Relaxed surfaces of BaLaLiTeS2 (Pnma)

Miller indices refer to the conventional cell with roughly a = 12.2 Å, b = 4.3 Å, c = 12.2 Å. A slab's termination, or an adsorbate's site, needn't be the most stable one. Unless it was free, the lattice is the bulk crystal's, which may come from another functional.

A (011) slab (12 Ba, 12 La, 12 Li, 24 S and 12 Te atoms), relaxed in r2SCAN:
72
Lattice="12.0549 0 0 0 12.9122 0 0 0 28.0798" pbc="T T F"
Li 9.045 6.437 7.87
Li 9.037 12.893 7.87
S 6.657 0.01 8.394
S 11.425 6.466 8.394
S 10.865 1.338 8.826
S 7.218 7.794 8.826
Ba 4.259 1.711 8.913
Ba 1.768 8.167 8.913
Te 2.945 4.979 9.215
Te 3.083 11.435 9.215
Te 8.496 4.206 9.352
Te 9.586 10.662 9.352
La 11.783 3.928 9.606
La 6.299 10.384 9.606
La 5.924 5.852 10.35
La 0.103 12.308 10.35
Ba 8.201 1.137 10.796
Ba 9.881 7.593 10.796
S 1.494 1.767 11.246
S 4.534 8.223 11.246
S 5.442 2.911 11.603
Li 3.098 3.534 11.565
S 0.585 9.367 11.603
Li 2.929 9.99 11.565
Li 8.992 4.542 11.998
Li 9.09 10.998 11.998
S 11.42 5.01 12.278
S 6.662 11.466 12.278
S 7.361 6.173 12.806
S 10.721 12.629 12.806
Ba 3.973 0.53 13.045
Ba 2.054 6.986 13.045
La 11.984 2.317 13.701
La 6.098 8.773 13.701
Te 8.754 2.613 13.86
Te 9.328 9.069 13.86
Te 2.727 3.843 14.22
Te 3.301 10.299 14.22
La 5.957 4.139 14.379
La 0.07 10.595 14.379
Ba 10.001 5.926 15.035
Ba 8.082 12.382 15.035
S 1.333 0.283 15.274
S 4.694 6.739 15.274
S 5.393 1.446 15.802
S 0.635 7.902 15.802
Li 2.965 1.914 16.082
Li 3.063 8.37 16.082
Li 9.126 2.923 16.515
S 11.47 3.545 16.477
Li 8.956 9.379 16.515
S 6.612 10.001 16.477
S 7.521 4.689 16.833
S 10.561 11.145 16.833
Ba 2.173 5.319 17.283
Ba 3.854 11.776 17.283
La 11.952 0.605 17.73
La 6.131 7.061 17.73
La 5.756 2.528 18.474
La 0.272 8.984 18.474
Te 2.469 2.25 18.727
Te 3.559 8.707 18.727
Te 8.972 1.477 18.865
Te 9.11 7.933 18.865
Ba 10.286 4.745 19.167
Ba 7.796 11.201 19.167
S 4.837 5.118 19.253
S 1.19 11.574 19.253
S 0.63 6.446 19.686
S 5.397 12.902 19.686
Li 3.018 0.019 20.21
Li 3.009 6.475 20.21
